Relaxed structures from a DFT study of interstitial Al at the 30° Shockley partial in Si (Fd-3m)

They can include metastable forms and reference structures, such as a clean host or a free molecule. Learned potentials proposed many of the starting structures, and made any amorphous part.

The defect in the perfect supercell (AlSi576, charge -1), relaxed in r2SCAN:
577
Lattice="20.0042 -18.8602 0 20.0042 18.8602 0 0 0 15.3993" pbc="T T T"
Si 20.004 -18.84 0.001
Si 22.231 -15.705 0
Si 15.559 -13.331 0.007
Si 22.23 -13.348 0
Si 17.786 -12.554 0.001
Si 24.451 -12.568 0.001
Si 11.113 -10.207 0
Si 17.784 -10.2 0.002
Si 24.45 -10.211 0.001
Si 13.335 -9.42 0
Si 20.008 -9.418 0
Si 26.671 -9.43 0
Si 13.335 -7.064 0
Si 20.006 -7.063 0
Si 26.668 -7.071 0.004
Si 8.887 -6.281 -0.001
Si 15.558 -6.28 -0.001
Si 22.229 -6.281 0
Si 28.888 -6.295 -0.001
Si 8.887 -3.925 -0.001
Si 15.559 -3.924 -0.001
Si 22.23 -3.925 -0.001
Si 28.894 -3.933 0.001
Si 4.441 -3.141 0.002
Si 11.111 -3.14 -0.001
Si 17.782 -3.14 -0.001
Si 24.453 -3.14 -0.001
Si 31.108 -3.13 0.015
Si 4.439 -0.785 -0.001
Si 11.111 -0.783 -0.001
Si 17.784 -0.784 -0.001
Si 24.455 -0.783 0
Si 31.127 -0.773 0
Si 6.662 -0.001 -0.001
Si 13.335 0.001 -0.001
Si 20.008 0 0
Si 26.678 0.003 -0.001
Si 33.336 0.047 0.021
Si 6.663 2.356 -0.001
Si 13.335 2.357 0
Si 20.008 2.356 0
Si 26.678 2.361 0
Si 33.34 2.392 0.014
Si 8.886 3.138 0
Si 15.559 3.142 0
Si 22.23 3.145 0
Si 28.9 3.149 0
Si 35.565 3.181 0.007
Si 8.884 5.493 0
Si 15.558 5.498 -0.001
Si 22.228 5.503 0
Si 28.897 5.507 0
Si 11.107 6.275 0.001
Si 17.784 6.278 0.001
Si 24.451 6.29 0
Si 31.119 6.297 0
Si 11.104 8.627 0
Si 17.784 8.632 0.004
Si 24.448 8.648 0
Si 13.325 9.415 0.004
Si 20.002 9.43 0.003
Si 26.671 9.435 0
Si 20.001 11.788 0.006
Si 26.669 11.792 0
Si 15.559 12.489 0.017
Si 22.221 12.577 0.001
Si 22.225 14.934 0.003
Si 35.595 -4.04 0.112
Si 18.893 -15.708 1.923
Si 25.56 -13.358 1.925
Si 18.893 -13.35 1.925
Si 14.446 -12.552 1.93
Si 21.116 -12.566 1.925
Si 14.446 -10.199 1.929
Si 21.115 -10.209 1.925
Si 27.782 -10.217 1.925
Si 10.001 -9.422 1.925
Si 16.67 -9.418 1.926
Si 23.337 -9.426 1.925
Si 9.999 -7.065 1.924
Si 16.67 -7.063 1.926
Si 23.336 -7.069 1.927
Si 30.004 -7.076 1.923
Si 12.222 -6.28 1.924
Si 18.893 -6.28 1.925
Si 25.557 -6.285 1.927
Si 32.229 -6.3 1.921
Si 5.555 -3.926 1.926
Si 12.224 -3.923 1.924
Si 18.894 -3.924 1.924
Si 25.56 -3.927 1.927
Si 32.219 -3.939 1.927
Si 7.777 -3.14 1.925
Si 14.447 -3.14 1.924
Si 21.118 -3.141 1.924
Si 27.783 -3.145 1.925
Si 34.429 -3.133 1.937
Si 1.107 -0.783 1.921
Si 7.776 -0.784 1.924
Si 14.448 -0.783 1.924
Si 21.12 -0.786 1.924
Si 27.789 -0.785 1.924
Si 34.459 -0.774 1.919
Si 3.329 0.001 1.924
Si 9.999 0 1.924
Si 16.671 0.001 1.924
Si 23.343 0.002 1.924
Si 30.011 0.007 1.924
Si 36.684 0.014 1.921
Si 3.333 2.361 1.924
Si 9.999 2.356 1.925
Si 16.672 2.357 1.924
Si 23.343 2.359 1.924
Si 30.012 2.367 1.926
Si 36.675 2.371 1.923
Si 5.555 3.145 1.925
Si 12.223 3.139 1.926
Si 18.896 3.139 1.925
Si 25.565 3.146 1.924
Si 32.23 3.172 1.933
Si 12.223 5.495 1.925
Si 18.896 5.495 1.927
Si 25.563 5.504 1.924
Si 32.226 5.524 1.932
Si 7.778 6.286 1.925
Si 14.446 6.279 1.926
Si 21.117 6.287 1.926
Si 27.785 6.292 1.925
Si 14.447 8.633 1.926
Si 21.115 8.644 1.926
Si 27.783 8.649 1.925
Si 10 9.426 1.924
Si 16.68 9.389 1.943
Si 23.337 9.433 1.925
Si 16.682 11.732 1.948
Si 23.336 11.791 1.925
Si 18.885 12.571 1.928
Si 25.558 12.577 1.926
Si 18.893 14.934 1.924
Si 21.116 15.719 1.928
Si 20.003 -18.858 3.847
Si 20.002 -16.499 3.848
Si 22.225 -15.714 3.849
Si 22.226 -13.356 3.849
Si 17.781 -12.565 3.85
Si 24.448 -12.571 3.849
Si 17.78 -10.208 3.85
Si 24.449 -10.214 3.85
Si 20.003 -9.424 3.85
Si 26.672 -9.429 3.85
Si 26.672 -7.072 3.85
Si 8.888 -6.279 3.849
Si 15.557 -6.279 3.85
Si 28.895 -6.289 3.849
Si 8.891 -3.923 3.848
Si 15.558 -3.923 3.849
Si 22.227 -3.927 3.85
Si 35.565 -3.936 3.844
Si 11.113 -3.139 3.848
Si 17.782 -3.14 3.849
Si 4.443 -0.783 3.849
Si 11.112 -0.783 3.849
Si 17.784 -0.784 3.849
Si 24.454 -0.784 3.85
Si 31.123 -0.785 3.847
Si 37.786 -0.784 3.845
Si 6.665 0.001 3.85
Si 13.335 0 3.85
Si 20.008 -0.003 3.848
Si 26.677 0.001 3.849
Si 33.346 0.003 3.848
Si 6.667 2.359 3.85
Si 13.336 2.356 3.85
Si 20.01 2.352 3.848
Si 26.677 2.36 3.85
Si 33.343 2.365 3.849
Si 8.889 3.144 3.85
Si 22.231 3.143 3.849
Si 35.564 3.152 3.849
Si 8.89 5.501 3.85
Si 22.23 5.5 3.85
Si 11.113 6.285 3.85
Si 24.451 6.289 3.849
Si 11.114 8.643 3.849
Si 24.449 8.647 3.85
Si 13.337 9.426 3.85
Si 26.671 9.435 3.849
Si 13.338 11.784 3.849
Si 20.001 11.79 3.848
Si 26.67 11.793 3.85
Si 15.563 12.562 3.846
Si 17.781 15.717 3.846
Si 15.558 -13.35 3.85
Si 11.11 -10.202 3.853
Si 13.333 -9.416 3.852
Si 13.333 -7.061 3.85
Si 20.002 -7.067 3.85
Si 22.225 -6.284 3.851
Si 28.894 -3.93 3.851
Si 4.445 -3.141 3.852
Si 24.449 -3.142 3.85
Si 31.116 -3.144 3.852
Si 15.56 3.14 3.85
Si 28.898 3.149 3.85
Si 15.561 5.495 3.851
Si 28.896 5.507 3.851
Si 17.788 6.268 3.858
Si 31.115 6.303 3.855
Si 17.79 8.62 3.862
Si 20.005 9.429 3.852
Si 22.224 12.577 3.851
Si 22.226 14.936 3.85
Si 18.893 -15.713 5.774
Si 18.892 -13.354 5.774
Si 25.56 -13.358 5.774
Si 14.447 -12.563 5.774
Si 21.114 -12.569 5.774
Si 14.445 -10.206 5.774
Si 21.114 -10.211 5.774
Si 27.784 -10.215 5.774
Si 9.998 -9.415 5.774
Si 16.668 -9.422 5.774
Si 23.337 -9.427 5.774
Si 9.998 -7.061 5.774
Si 16.668 -7.066 5.774
Si 23.337 -7.07 5.774
Si 30.007 -7.073 5.775
Si 12.222 -6.276 5.774
Si 18.89 -6.282 5.774
Si 25.56 -6.285 5.774
Si 32.231 -6.29 5.775
Si 5.561 -3.925 5.774
Si 12.224 -3.922 5.774
Si 18.892 -3.925 5.774
Si 25.56 -3.927 5.775
Si 32.231 -3.932 5.775
Si 7.781 -3.14 5.774
Si 14.447 -3.139 5.774
Si 21.115 -3.142 5.774
Si 27.782 -3.143 5.775
Si 34.457 -3.148 5.775
Si 1.109 -0.783 5.774
Si 7.779 -0.783 5.774
Si 14.448 -0.784 5.774
Si 21.119 -0.786 5.774
Si 27.789 -0.784 5.775
Si 34.455 -0.787 5.775
Si 3.331 0.002 5.774
Si 10.001 0.002 5.774
Si 16.671 -0.001 5.774
Si 23.342 0.001 5.774
Si 30.013 0.002 5.774
Si 36.677 0.002 5.774
Si 3.331 2.36 5.774
Si 10.002 2.359 5.774
Si 16.673 2.354 5.774
Si 23.342 2.358 5.774
Si 30.01 2.361 5.774
Si 36.674 2.362 5.774
Si 5.554 3.145 5.774
Si 12.225 3.143 5.774
Si 18.9 3.129 5.774
Si 25.564 3.146 5.775
Si 32.232 3.15 5.774
Si 12.225 5.5 5.774
Si 18.902 5.48 5.775
Si 25.562 5.504 5.775
Si 32.229 5.509 5.774
Si 7.778 6.287 5.774
Si 14.449 6.284 5.775
Si 21.119 6.284 5.775
Si 27.783 6.293 5.774
Si 14.449 8.641 5.775
Si 21.118 8.643 5.775
Si 27.782 8.651 5.774
Si 10.003 9.429 5.774
Si 16.672 9.425 5.775
Si 23.339 9.433 5.775
Si 16.668 11.787 5.775
Si 23.337 11.792 5.775
Si 18.891 12.575 5.775
Si 25.56 12.578 5.775
Si 18.885 14.935 5.775
Si 21.11 15.719 5.774
Si 20.003 -18.857 7.701
Si 20.002 -16.499 7.7
Si 22.225 -15.713 7.699
Si 22.226 -13.356 7.699
Si 15.558 -13.349 7.698
Si 17.781 -12.565 7.698
Si 24.448 -12.571 7.699
Si 11.11 -10.201 7.695
Si 17.78 -10.208 7.698
Si 24.449 -10.214 7.699
Si 13.333 -9.416 7.696
Si 20.003 -9.424 7.698
Si 26.672 -9.429 7.699
Si 13.333 -7.061 7.698
Si 20.002 -7.067 7.698
Si 26.672 -7.072 7.699
Si 8.888 -6.279 7.7
Si 15.557 -6.279 7.699
Si 22.225 -6.284 7.698
Si 28.895 -6.288 7.7
Si 8.891 -3.923 7.699
Si 15.558 -3.923 7.699
Si 22.227 -3.927 7.699
Si 28.894 -3.93 7.698
Si 35.565 -3.936 7.705
Si 4.445 -3.141 7.696
Si 11.113 -3.139 7.699
Si 17.782 -3.14 7.699
Si 24.449 -3.141 7.699
Si 31.116 -3.144 7.698
Si 4.443 -0.783 7.699
Si 11.112 -0.783 7.699
Si 17.784 -0.784 7.7
Si 24.454 -0.784 7.699
Si 31.123 -0.784 7.702
Si 37.786 -0.784 7.703
Si 6.665 0.002 7.698
Si 13.335 0 7.699
Si 20.008 -0.003 7.701
Si 26.677 0.002 7.7
Si 33.346 0.004 7.701
Si 6.667 2.359 7.698
Si 13.336 2.356 7.699
Si 20.01 2.352 7.701
Si 26.677 2.36 7.7
Si 33.343 2.365 7.7
Si 8.889 3.144 7.699
Si 15.56 3.14 7.699
Si 22.231 3.143 7.7
Si 28.899 3.149 7.699
Si 35.564 3.153 7.699
Si 8.89 5.501 7.699
Si 15.561 5.495 7.698
Si 22.23 5.5 7.7
Si 28.896 5.507 7.698
Si 11.113 6.285 7.699
Si 17.788 6.268 7.692
Si 24.451 6.289 7.7
Si 31.115 6.304 7.694
Si 11.114 8.643 7.7
Si 17.79 8.62 7.688
Si 24.449 8.648 7.7
Si 13.338 9.426 7.7
Si 20.005 9.43 7.698
Si 26.671 9.435 7.7
Si 13.338 11.784 7.701
Si 20.001 11.79 7.702
Si 26.671 11.793 7.699
Si 15.563 12.562 7.705
Si 22.224 12.577 7.699
Si 22.227 14.936 7.698
Si 17.782 15.718 7.704
Si 18.894 -15.707 9.626
Si 25.56 -13.358 9.623
Si 18.893 -13.349 9.623
Si 14.446 -12.552 9.618
Si 21.116 -12.566 9.623
Si 14.446 -10.199 9.62
Si 21.115 -10.209 9.623
Si 27.783 -10.217 9.623
Si 10.001 -9.422 9.624
Si 16.67 -9.418 9.622
Si 23.337 -9.426 9.623
Si 10 -7.065 9.624
Si 16.67 -7.063 9.623
Si 23.336 -7.069 9.622
Si 30.004 -7.076 9.626
Si 12.222 -6.28 9.624
Si 18.893 -6.28 9.623
Si 25.557 -6.285 9.622
Si 32.229 -6.3 9.628
Si 5.555 -3.926 9.622
Si 12.224 -3.924 9.624
Si 18.894 -3.924 9.624
Si 25.56 -3.927 9.622
Si 32.22 -3.938 9.623
Si 7.776 -3.14 9.623
Si 14.447 -3.139 9.625
Si 21.118 -3.141 9.625
Si 27.783 -3.145 9.624
Si 34.43 -3.132 9.613
Si 1.108 -0.783 9.626
Si 7.776 -0.784 9.624
Si 14.448 -0.783 9.624
Si 21.12 -0.786 9.625
Si 27.789 -0.785 9.625
Si 34.459 -0.773 9.63
Si 3.33 0.001 9.624
Si 9.999 0 9.624
Si 16.671 0.001 9.624
Si 23.343 0.002 9.624
Si 30.012 0.007 9.625
Si 36.684 0.014 9.628
Si 3.333 2.361 9.624
Si 9.999 2.356 9.624
Si 16.672 2.357 9.624
Si 23.343 2.359 9.625
Si 30.012 2.367 9.623
Si 36.675 2.372 9.626
Si 5.555 3.145 9.623
Si 12.223 3.139 9.623
Si 18.896 3.14 9.624
Si 25.565 3.146 9.625
Si 32.23 3.172 9.615
Si 12.223 5.495 9.624
Si 18.896 5.495 9.623
Si 25.563 5.504 9.625
Si 32.226 5.525 9.616
Si 7.778 6.286 9.624
Si 14.446 6.279 9.623
Si 21.117 6.287 9.623
Si 27.785 6.292 9.624
Si 14.447 8.634 9.623
Si 21.115 8.644 9.623
Si 27.783 8.649 9.624
Si 10.001 9.427 9.625
Si 16.68 9.39 9.607
Si 23.337 9.433 9.624
Si 16.681 11.733 9.603
Si 23.336 11.791 9.624
Si 18.885 12.572 9.621
Si 25.558 12.577 9.623
Si 18.894 14.935 9.626
Si 21.117 15.72 9.62
Si 35.596 -4.039 11.439
Si 20.005 -18.839 11.547
Si 22.231 -15.705 11.548
Si 15.559 -13.331 11.542
Si 22.23 -13.347 11.548
Si 17.786 -12.554 11.547
Si 24.451 -12.568 11.548
Si 11.113 -10.207 11.549
Si 17.784 -10.2 11.546
Si 24.45 -10.211 11.547
Si 13.335 -9.42 11.548
Si 20.007 -9.418 11.548
Si 26.671 -9.43 11.548
Si 13.335 -7.064 11.549
Si 20.006 -7.063 11.548
Si 26.668 -7.071 11.545
Si 8.887 -6.281 11.549
Si 15.558 -6.28 11.549
Si 22.229 -6.281 11.549
Si 8.887 -3.925 11.549
Si 15.559 -3.924 11.549
Si 22.23 -3.925 11.549
Si 28.894 -3.933 11.548
Si 4.442 -3.141 11.546
Si 11.111 -3.14 11.549
Si 17.782 -3.14 11.549
Si 24.453 -3.14 11.549
Si 31.108 -3.13 11.535
Si 4.439 -0.785 11.549
Si 11.111 -0.784 11.549
Si 17.784 -0.783 11.549
Si 24.455 -0.783 11.549
Si 31.127 -0.773 11.549
Si 6.662 -0.001 11.549
Si 13.335 0.001 11.549
Si 20.008 0 11.549
Si 26.678 0.003 11.55
Si 33.336 0.047 11.529
Si 6.663 2.355 11.549
Si 13.335 2.357 11.549
Si 20.008 2.356 11.549
Si 26.678 2.361 11.549
Si 33.34 2.393 11.535
Si 8.886 3.139 11.548
Si 15.559 3.142 11.549
Si 22.23 3.145 11.549
Si 28.9 3.149 11.549
Si 35.565 3.182 11.542
Si 8.885 5.493 11.549
Si 15.558 5.499 11.55
Si 22.228 5.503 11.549
Si 28.898 5.507 11.549
Si 11.107 6.275 11.548
Si 17.784 6.278 11.549
Si 24.451 6.29 11.549
Si 31.119 6.297 11.549
Si 11.104 8.628 11.549
Si 17.784 8.632 11.546
Si 24.448 8.648 11.549
Si 13.325 9.415 11.545
Si 20.002 9.43 11.547
Si 26.671 9.435 11.549
Si 20.001 11.788 11.544
Si 26.669 11.792 11.549
Si 15.559 12.49 11.534
Si 22.221 12.577 11.548
Si 22.225 14.934 11.545
Si 20.011 -16.482 11.551
Si 28.888 -6.295 11.55
Si 37.779 -0.738 11.573
Si 13.315 11.768 11.561
Si 17.773 15.756 11.585
Si 18.939 -15.642 13.473
Si 25.55 -13.37 13.474
Si 18.919 -13.304 13.474
Si 14.449 -12.559 13.474
Si 21.136 -12.538 13.474
Si 14.447 -10.204 13.474
Si 21.129 -10.189 13.474
Si 27.762 -10.244 13.474
Si 10.001 -9.422 13.474
Si 16.671 -9.421 13.474
Si 23.349 -9.414 13.474
Si 9.999 -7.065 13.474
Si 16.67 -7.065 13.474
Si 23.345 -7.06 13.474
Si 29.956 -7.138 13.474
Si 12.223 -6.28 13.474
Si 18.894 -6.28 13.474
Si 25.566 -6.28 13.474
Si 32.157 -6.333 13.475
Si 34.374 -4.451 13.475
Si 32.109 -3.976 13.475
Si 5.552 -3.926 13.474
Si 12.223 -3.924 13.474
Si 18.895 -3.924 13.474
Si 25.567 -3.923 13.474
Si 7.775 -3.141 13.474
Si 14.446 -3.14 13.474
Si 21.118 -3.141 13.474
Si 27.789 -3.141 13.474
Al 35.914 -2.471 13.474
Si 1.102 -0.783 13.474
Si 7.775 -0.784 13.474
Si 14.447 -0.784 13.474
Si 21.12 -0.784 13.474
Si 27.791 -0.783 13.474
Si 34.452 -0.577 13.474
Si 3.324 -0.001 13.474
Si 9.998 0.001 13.474
Si 16.671 0.001 13.474
Si 23.343 0.002 13.474
Si 30.014 0.007 13.474
Si 36.691 0.174 13.474
Si 3.327 2.356 13.474
Si 9.999 2.357 13.474
Si 16.671 2.357 13.474
Si 23.342 2.36 13.474
Si 30.014 2.365 13.474
Si 36.723 2.5 13.474
Si 5.548 3.136 13.474
Si 12.223 3.141 13.474
Si 18.896 3.14 13.474
Si 25.565 3.146 13.474
Si 32.235 3.155 13.474
Si 12.223 5.497 13.474
Si 18.895 5.496 13.474
Si 25.563 5.504 13.474
Si 32.231 5.512 13.474
Si 7.764 6.267 13.474
Si 14.446 6.286 13.474
Si 21.116 6.288 13.474
Si 27.785 6.292 13.474
Si 14.444 8.643 13.474
Si 21.113 8.647 13.474
Si 27.783 8.65 13.474
Si 9.973 9.383 13.474
Si 16.677 9.414 13.474
Si 23.336 9.434 13.474
Si 16.683 11.767 13.475
Si 23.332 11.792 13.474
Si 18.902 12.565 13.474
Si 25.556 12.577 13.474
Si 18.906 14.923 13.475
Si 21.121 15.713 13.474
Si 20.01 -16.482 15.396
Si 37.778 -0.739 15.375
Si 13.315 11.768 15.388
Si 17.772 15.755 15.365
